Relaxed surfaces of ReNb35N18 (Cm)

Miller indices refer to the conventional cell with roughly a = 15.9 Å, b = 9.2 Å, c = 9.9 Å, beta = 90.1°. A slab's termination, or an adsorbate's site, needn't be the most stable one. Unless it was free, the lattice is the bulk crystal's, which may come from another functional.

A (010) slab (54 N, 105 Nb and 3 Re atoms), relaxed in r2SCAN:
162
Lattice="9.9514 0 0 0.0206 15.8922 0 0 0 27.0797" pbc="T T F"
N 2.461 2.657 7.484
N 2.495 7.934 7.454
N 7.472 7.947 7.467
N 2.495 13.241 7.453
N 7.507 13.266 7.494
Nb 1.36 0.986 7.571
Nb 6.394 0.964 7.648
N 7.521 2.596 7.572
Nb 3.572 4.321 7.59
Nb 8.547 4.295 7.617
Nb 1.426 6.25 7.593
Nb 6.422 6.254 7.571
Nb 3.579 9.614 7.57
Nb 8.553 9.63 7.593
Nb 1.417 11.564 7.575
Nb 6.409 11.578 7.579
Nb 3.562 14.924 7.57
Nb 8.575 14.97 7.61
N 0.013 0.036 8.915
Nb 3.73 1.748 8.929
Nb 6.217 3.547 8.949
N 4.987 5.292 8.866
N 9.955 5.28 8.886
Nb 3.754 7.041 8.927
Nb 8.719 7.039 8.937
Nb 1.257 8.844 8.919
Nb 6.227 8.851 8.932
N 4.988 10.598 8.862
N 9.958 10.587 8.88
Nb 3.754 12.343 8.919
Nb 8.746 12.352 8.936
Nb 6.218 14.137 8.936
Nb 1.252 14.154 8.923
N 4.964 15.882 8.869
Re 8.768 1.681 8.982
Nb 1.218 3.513 8.969
Nb 6.218 0.865 10.446
Nb 8.702 4.405 10.448
Nb 1.266 11.469 10.442
Nb 6.233 11.463 10.448
Nb 1.248 0.873 10.468
N 7.46 2.631 10.494
N 2.497 2.651 10.502
Nb 3.741 4.434 10.459
Nb 1.238 6.172 10.464
Nb 6.227 6.164 10.459
N 2.49 7.949 10.498
N 7.48 7.955 10.502
Nb 3.745 9.726 10.454
Nb 8.755 9.719 10.501
N 2.507 13.242 10.493
N 7.499 13.236 10.5
Nb 3.75 15.017 10.461
Nb 8.725 15.024 10.451
N 7.469 0.006 12.004
Nb 3.742 1.768 12.01
Nb 8.742 1.764 11.961
Nb 1.248 3.535 12.02
Nb 6.215 3.533 12.017
N 2.498 5.309 12.009
N 7.483 5.297 12.009
Nb 3.751 7.075 12.006
Nb 8.714 7.08 12.035
Nb 1.231 8.849 12.012
Nb 6.239 8.824 12.022
N 2.509 10.596 12.005
N 7.496 10.564 12.03
Nb 8.726 12.332 12.027
Nb 3.764 12.361 12.006
Nb 1.25 14.115 12.012
Nb 6.241 14.117 12.011
N 2.51 15.886 12.012
Nb 1.243 0.889 13.54
Nb 6.223 0.888 13.54
N 4.976 2.649 13.54
N 9.937 2.641 13.54
Nb 3.744 4.418 13.54
Nb 8.727 4.408 13.54
Nb 1.246 6.187 13.54
Nb 6.217 6.177 13.54
N 4.987 7.939 13.54
N 9.948 7.984 13.54
Re 8.709 9.63 13.54
Nb 3.759 9.712 13.54
Nb 1.257 11.463 13.54
Nb 6.232 11.478 13.54
N 5 13.239 13.54
N 9.961 13.225 13.54
Nb 3.764 15.002 13.54
Nb 8.729 14.999 13.54
Nb 8.714 7.08 15.044
N 7.469 0.006 15.076
Nb 3.742 1.768 15.07
Nb 8.742 1.764 15.119
Nb 1.248 3.535 15.06
Nb 6.215 3.533 15.063
N 2.498 5.309 15.071
N 7.483 5.297 15.07
Nb 3.751 7.075 15.074
Nb 1.231 8.849 15.068
Nb 6.239 8.824 15.058
N 2.509 10.596 15.075
N 7.496 10.564 15.05
Nb 8.726 12.332 15.053
Nb 3.764 12.361 15.074
Nb 1.25 14.115 15.068
Nb 6.241 14.117 15.068
N 2.51 15.886 15.067
Nb 1.248 0.873 16.612
Nb 6.218 0.865 16.634
N 7.46 2.631 16.586
N 2.497 2.651 16.578
Nb 3.741 4.434 16.62
Nb 8.702 4.405 16.631
Nb 1.238 6.172 16.616
Nb 6.227 6.164 16.62
N 2.49 7.949 16.582
N 7.48 7.955 16.578
Nb 3.745 9.726 16.625
Nb 8.755 9.719 16.578
Nb 1.266 11.469 16.638
Nb 6.233 11.463 16.632
N 2.507 13.242 16.587
N 7.499 13.236 16.58
Nb 3.75 15.017 16.619
Nb 8.725 15.024 16.629
Re 8.768 1.681 18.097
Nb 1.218 3.513 18.11
Nb 6.217 3.547 18.13
Nb 8.719 7.039 18.143
Nb 6.227 8.851 18.147
Nb 8.746 12.352 18.143
Nb 6.218 14.137 18.144
N 0.013 0.036 18.165
Nb 3.73 1.748 18.151
N 4.987 5.292 18.214
N 9.955 5.28 18.194
Nb 3.754 7.041 18.152
Nb 1.257 8.844 18.16
N 4.988 10.598 18.218
N 9.958 10.587 18.199
Nb 3.754 12.343 18.161
Nb 1.252 14.154 18.157
N 4.964 15.882 18.211
Nb 6.394 0.964 19.432
Nb 1.36 0.986 19.508
N 7.521 2.596 19.507
Nb 3.572 4.321 19.49
Nb 8.547 4.295 19.462
Nb 1.426 6.25 19.487
Nb 6.422 6.254 19.508
Nb 3.579 9.614 19.509
Nb 8.553 9.63 19.486
Nb 1.417 11.564 19.505
Nb 6.409 11.578 19.5
Nb 3.562 14.924 19.51
Nb 8.575 14.97 19.47
N 2.461 2.657 19.596
N 2.495 7.934 19.626
N 7.472 7.947 19.612
N 2.495 13.241 19.627
N 7.507 13.266 19.586

A (201) slab (36 N, 70 Nb and 2 Re atoms), relaxed in r2SCAN with the first 41 atoms held:
108
Lattice="9.1612 0 0 -4.5806 12.7427 0 0 0 26.7662" pbc="T T F"
Nb 0 4.043 11.108
Nb 3.057 4.021 11.114
Nb 6.105 4.021 11.114
N -3.058 9.135 11.533
N 3.058 9.135 11.533
N 0 -0.001 12.011
Nb 1.503 1.523 11.954
Nb 4.581 1.521 11.969
Nb 7.658 1.523 11.954
Nb -3.06 11.225 12.097
Nb 0 11.217 12.132
Nb 3.06 11.225 12.097
N 1.528 3.595 12.588
N 7.634 3.595 12.588
Nb -1.527 8.724 12.992
Nb 1.527 8.724 12.992
Nb 4.581 8.697 13.008
N 0 7.204 13.08
Nb -1.523 5.686 13.171
Nb 1.523 5.686 13.171
Nb 4.581 5.679 13.167
N -1.533 10.806 13.595
N 1.533 10.806 13.595
N 4.581 1.676 14.121
Nb 0 3.173 14.057
Nb 3.067 3.194 14.06
Nb 6.094 3.194 14.06
Nb 0 0.142 14.196
Nb 3.057 0.142 14.193
Nb 6.104 0.142 14.193
N 3.077 5.257 14.673
N 6.084 5.257 14.673
Nb -3.05 10.364 15.065
Nb 0 10.368 15.073
Nb 3.05 10.364 15.065
Nb 0 7.345 15.234
N 4.581 8.857 15.163
Nb 3.068 7.326 15.254
Nb 6.093 7.326 15.254
N -3.056 12.442 15.661
N 3.056 12.442 15.661
N 3.012 5.914 7.603
N 6.149 5.914 7.603
N 4.581 9.402 7.806
Nb 0 10.68 7.964
Nb 3.045 7.846 8.069
Nb 6.116 7.846 8.069
Nb 0 8.056 8.072
Nb -3.085 11.021 8.098
Nb 3.085 11.021 8.098
N 1.497 0.258 8.51
N 7.665 0.258 8.51
N 0 3.791 8.812
Nb -1.531 5.358 8.843
Nb 1.531 5.358 8.843
Nb 4.581 5.356 8.755
Nb 1.48 2.228 9.133
Nb 7.681 2.228 9.133
Nb 4.581 2.498 9.136
N -1.514 7.441 9.459
N 1.514 7.441 9.459
Nb -1.526 12.596 9.908
Nb 1.526 12.596 9.908
N 0 11.075 10.003
Re 4.581 12.633 9.96
Nb 4.581 9.537 10.06
Nb -1.534 9.558 10.094
Nb 1.534 9.558 10.094
N 3.046 1.928 10.492
N 6.115 1.928 10.492
Nb 3.054 7.046 10.931
Nb 6.107 7.046 10.931
Nb 0 7.053 10.924
N 4.581 5.538 10.985
Nb -1.57 4.796 16.133
Nb 1.57 4.796 16.133
N 0 3.303 16.227
Re 4.581 4.992 16.195
Nb 1.522 1.781 16.256
Nb 4.581 1.794 16.29
Nb 7.639 1.781 16.256
N -1.535 6.917 16.715
N 1.535 6.917 16.715
Nb -1.531 12.041 17.11
Nb 1.531 12.041 17.11
Nb 4.581 12.049 17.144
N 0 10.549 17.203
Nb -1.477 8.99 17.337
Nb 1.477 8.99 17.337
Nb 4.581 8.971 17.307
N 3.058 1.396 17.764
N 6.103 1.396 17.764
Nb 0 6.286 18.049
Nb 3.098 6.646 18.105
Nb 6.063 6.646 18.105
Nb 3.083 3.501 18.175
Nb 6.078 3.501 18.175
Nb 0 3.393 18.349
N 4.581 5.072 18.346
N -3.017 8.657 18.728
N 3.017 8.657 18.728
Nb 4.581 0.908 19.143
Nb 1.485 0.957 19.061
Nb 7.676 0.957 19.061
Nb -3.043 10.629 19.199
Nb 3.043 10.629 19.199
Nb 0 11.002 19.261
N 4.581 12.182 19.424
